Relaxed surfaces of LiRbBa2Th4CO3F12 (Cmmm)

Miller indices refer to the conventional cell with roughly a = 8.0 Å, b = 8.0 Å, c = 22.8 Å. A slab's termination, or an adsorbate's site, needn't be the most stable one. Unless it was free, the lattice is the bulk crystal's, which may come from another functional.

A (001) slab (4 Ba, 2 C, 24 F, 2 Li, 6 O, 2 Rb and 8 Th atoms), relaxed in r2SCAN+rVV10:
48
Lattice="5.656 0 0 -0.0153 5.656 0 0 0 38.6822" pbc="T T F"
Rb 4.199 1.453 8.227
F -0.007 5.647 9.781
F 2.856 0.026 9.932
F 2.81 2.838 9.905
F 5.623 2.8 9.932
Th 1.371 1.372 11.338
Th 4.273 4.282 11.338
C 5.655 0.001 12.647
O 2.823 2.825 12.648
O -0.005 2.829 12.651
O 2.812 5.653 12.651
Th 4.276 1.376 13.961
Th 1.364 4.28 13.959
F 2.828 0.001 15.359
F 2.819 2.829 15.366
F 5.648 2.828 15.359
F 0 0 15.468
Ba 1.417 1.421 17.382
F 4.227 1.425 17.375
F 1.414 4.231 17.375
Ba 4.224 4.235 17.382
F 0 0 19.341
F 2.828 0 19.341
Li 4.237 1.415 19.34
F -0.008 2.828 19.341
F 2.82 2.828 19.341
Li 1.403 4.241 19.342
Ba 1.417 1.42 21.3
F 4.227 1.425 21.308
F 1.414 4.231 21.308
Ba 4.224 4.235 21.3
F 0 0 23.214
F -0.007 2.828 23.323
F 2.821 2.827 23.316
F 2.813 5.655 23.323
Th 4.276 1.376 24.723
Th 1.365 4.28 24.721
O 2.829 0.003 26.032
O 2.818 2.831 26.034
O 5.646 2.827 26.032
C -0.014 5.655 26.035
Th 1.368 1.374 27.345
Th 4.27 4.284 27.345
F 2.83 2.818 28.777
F 0.018 2.856 28.75
F 2.785 5.63 28.75
F 5.647 0.009 28.902
Rb 1.442 4.203 30.456

A (001) slab (4 Ba, 2 C, 24 F, 2 Li, 6 O, 2 Rb and 8 Th atoms), relaxed in r2SCAN+rVV10 with the first 30 atoms held:
48
Lattice="5.656 0 0 -0.0153 5.656 0 0 0 38.567" pbc="T T F"
Th 1.369 1.373 13.184
Th 4.271 4.283 13.184
C 0 0 14.496
O 2.828 0 14.494
O -0.008 2.828 14.494
O 2.82 2.828 14.497
Th 4.276 1.376 15.807
Th 1.365 4.28 15.807
F 2.828 0 17.205
F -0.008 2.828 17.205
F 2.82 2.828 17.214
F 0 0 17.315
Ba 1.417 1.421 19.229
F 4.227 1.425 19.221
F 1.413 4.231 19.221
Ba 4.223 4.235 19.229
F 0 0 21.187
F 2.828 0 21.187
Li 4.241 1.412 21.187
F -0.008 2.828 21.187
F 2.82 2.828 21.187
Li 1.4 4.244 21.187
Ba 1.417 1.421 23.146
Ba 4.223 4.235 23.146
F 4.227 1.425 23.153
F 1.413 4.231 23.153
F 0 0 25.059
F 2.828 0 25.17
F -0.008 2.828 25.17
F 2.82 2.828 25.161
F 1.425 1.431 9.162
Rb 4.222 1.438 9.839
Rb 1.427 4.225 9.839
F 5.611 5.626 11.646
F 5.64 2.837 11.776
F 2.845 2.852 11.757
F 2.822 5.648 11.775
Th 4.297 1.356 26.572
Th 1.344 4.3 26.572
O 2.828 0.001 27.813
O 2.819 2.829 27.839
O 5.647 2.828 27.813
C 0 0 28.013
Th 1.451 1.451 29.19
Th 4.194 4.201 29.19
F 0.013 2.846 30.472
F 2.847 2.801 30.516
F 2.794 5.635 30.472

A (001) slab (8 Ba, 4 C, 48 F, 4 Li, 12 O, 4 Rb and 16 Th atoms), relaxed in r2SCAN+rVV10 with the first 54 atoms held:
96
Lattice="5.656 0 0 -0.0153 5.656 0 0 0 61.4644" pbc="T T F"
F 0 0 19.341
F 2.828 0 19.341
Li 4.241 1.412 19.341
F -0.008 2.828 19.341
F 2.82 2.828 19.341
Li 1.4 4.244 19.341
Ba 1.417 1.421 21.3
F 4.227 1.425 21.307
F 1.413 4.231 21.307
Ba 4.223 4.235 21.3
F 0 0 23.213
F 2.828 0 23.324
F -0.008 2.828 23.324
F 2.82 2.828 23.315
Th 4.276 1.376 24.722
Th 1.365 4.28 24.722
C 0 0 26.032
O 2.828 0 26.034
O -0.008 2.828 26.034
O 2.82 2.828 26.032
Th 1.369 1.373 27.344
Th 4.271 4.283 27.344
F 2.828 0 28.758
F -0.008 2.828 28.758
F 2.82 2.828 28.771
F 0 0 28.886
Rb 4.209 1.443 30.732
Rb 1.432 4.213 30.732
F 0 0 32.578
F 2.828 0 32.706
F -0.008 2.828 32.706
F 2.82 2.828 32.694
Th 1.369 1.373 34.12
Th 4.271 4.283 34.12
C 0 0 35.432
O 2.828 0 35.431
O -0.008 2.828 35.431
O 2.82 2.828 35.433
Th 4.276 1.376 36.743
Th 1.365 4.28 36.743
F 2.828 0 38.141
F -0.008 2.828 38.141
F 2.82 2.828 38.15
F 0 0 38.251
Ba 1.417 1.421 40.165
F 4.227 1.425 40.157
F 1.413 4.231 40.157
Ba 4.223 4.235 40.165
F 0 0 42.123
F 2.828 0 42.123
Li 4.241 1.412 42.123
F -0.008 2.828 42.123
F 2.82 2.828 42.123
Li 1.4 4.244 42.123
Rb 4.199 1.453 8.227
F -0.007 5.647 9.781
F 2.856 0.026 9.932
F 2.81 2.838 9.905
F 5.623 2.8 9.932
Th 1.371 1.372 11.338
Th 4.273 4.282 11.338
C 5.655 0.001 12.647
O 2.823 2.825 12.648
O -0.005 2.829 12.651
O 2.812 5.653 12.651
Th 4.276 1.376 13.961
Th 1.364 4.28 13.959
F 2.828 0.001 15.359
F 2.819 2.829 15.366
F 5.648 2.828 15.359
F 0 0 15.468
Ba 1.417 1.421 17.382
F 4.227 1.425 17.375
F 1.414 4.231 17.375
Ba 4.224 4.235 17.382
Ba 1.417 1.42 44.082
F 4.227 1.425 44.09
F 1.414 4.231 44.09
Ba 4.224 4.235 44.082
F 0 0 45.996
F -0.007 2.828 46.105
F 2.821 2.827 46.098
F 2.813 5.655 46.105
Th 4.276 1.376 47.505
Th 1.365 4.28 47.504
O 2.829 0.003 48.814
O 2.818 2.831 48.816
O 5.646 2.827 48.814
C -0.014 5.655 48.817
Th 1.368 1.374 50.127
Th 4.27 4.284 50.127
F 0.018 2.856 51.532
F 2.785 5.63 51.532
F 2.83 2.818 51.56
F 5.647 0.009 51.684
Rb 1.442 4.203 53.238
